Relaxed structures: P4/nmm BiOI(001) on Pnma Sb2Se3(100)

3 cells of BiOI(001) on 1 of Sb2Se3(100), with [100] along [010]; the film is strained by −0.1% and −2.9% in the plane and +3.5% along its normal. The learned potential PET-MAD placed the film on the substrate, for up to three pairs of terminations. DFT then relaxed up to 6 Å on each side of the interface, with the rest of the substrate held and the rest of the film rigid, and the same atoms of each slab alone.

The interface (12 Bi, 12 I, 12 O, 16 Sb and 24 Se atoms), relaxed in r2SCAN+rVV10:
76
Lattice="3.9915 0 0 0 11.6356 0 0 0 56" pbc="T T F"
Se 0.994 2.22 7.102
Se 2.988 5.281 7.919
Sb 2.986 0.526 7.974
Se 0.998 10.084 9.098
Sb 0.992 4.043 9.164
Sb 2.988 7.879 10.081
Se 2.992 1.492 10.352
Se 0.994 6.416 11.184
Sb 0.993 11.212 11.427
Se 2.994 9.385 12.252
Se 0.998 3.567 13.206
Sb 2.994 5.378 13.985
Se 2.994 0.633 14.198
Se 0.998 7.304 15.087
Sb 0.998 1.996 15.368
Sb 2.994 9.64 16.087
Se 2.994 4.331 16.367
Se 0.998 11.002 17.257
Sb 0.998 6.258 17.469
Se 2.994 8.068 18.248
Se 0.998 2.251 19.203
Sb 2.994 0.44 19.982
Se 2.994 5.184 20.194
Se 0.998 10.149 21.084
Sb 0.998 3.822 21.364
Sb 2.994 7.814 22.083
Se 2.994 1.487 22.364
Se 0.998 6.451 23.253
Sb 0.998 11.196 23.465
Se 2.994 9.385 24.245
Se 1.032 3.544 25.164
Sb 3.029 5.39 25.963
Se 3.026 0.598 26.239
Se 1.032 7.311 27.029
Sb 1.028 2.049 27.339
Sb 3.026 9.84 28.211
Se 3.033 4.289 28.308
Sb 1.034 6.319 29.399
Se 1.03 11.097 29.452
Se 3.035 8.025 30.27
I 1.143 1.946 33.073
I 1.142 5.825 33.111
I 1.137 9.718 33.156
Bi 3.142 0.009 34.977
Bi 3.142 3.882 34.985
Bi 3.14 7.778 34.984
O 1.144 0.016 36.207
O 3.142 1.957 36.247
O 1.145 3.888 36.196
O 3.141 5.824 36.245
O 1.144 7.767 36.205
O 3.141 9.707 36.249
Bi 1.146 1.951 37.461
Bi 1.146 5.83 37.461
Bi 1.146 9.708 37.461
I 3.141 0.012 39.345
I 3.141 3.89 39.345
I 3.141 7.769 39.345
I 1.145 1.951 42.645
I 1.145 5.829 42.645
I 1.145 9.708 42.645
Bi 3.141 0.012 44.527
Bi 3.141 3.89 44.527
Bi 3.141 7.769 44.527
O 1.145 0.014 45.753
O 3.141 1.95 45.785
O 1.145 3.892 45.753
O 3.141 5.829 45.785
O 1.145 7.771 45.753
O 3.141 9.707 45.785
Bi 1.145 1.949 47.012
Bi 1.145 5.827 47.012
Bi 1.145 9.706 47.012
I 3.146 0.009 48.898
I 3.146 3.888 48.898
I 3.146 7.766 48.898

The strained slab of P4/nmm BiOI(001) alone (12 Bi, 12 I and 12 O atoms), relaxed in r2SCAN+rVV10:
36
Lattice="3.9915 0 0 0 11.6356 0 0 0 30.24" pbc="T T F"
I 1.153 1.951 7.217
I 1.153 5.83 7.217
I 1.153 9.708 7.217
Bi 3.146 0.011 9.103
Bi 3.146 3.889 9.103
Bi 3.146 7.768 9.103
O 1.153 0.012 10.326
O 1.153 3.89 10.326
O 1.153 7.769 10.326
O 3.147 1.95 10.363
O 3.147 5.829 10.363
O 3.147 9.707 10.363
Bi 1.152 1.952 11.586
Bi 1.152 5.83 11.586
Bi 1.152 9.709 11.586
I 3.148 0.013 13.471
I 3.148 3.891 13.471
I 3.148 7.77 13.471
I 1.151 1.952 16.771
I 1.151 5.83 16.771
I 1.151 9.709 16.771
Bi 3.148 0.013 18.653
Bi 3.148 3.891 18.653
Bi 3.148 7.77 18.653
O 1.151 0.015 19.879
O 3.148 1.951 19.91
O 1.151 3.893 19.879
O 3.148 5.829 19.91
O 1.151 7.772 19.879
O 3.148 9.708 19.91
Bi 1.152 1.95 21.138
Bi 1.152 5.828 21.138
Bi 1.152 9.707 21.138
I 3.152 0.01 23.023
I 3.152 3.889 23.023
I 3.152 7.767 23.023
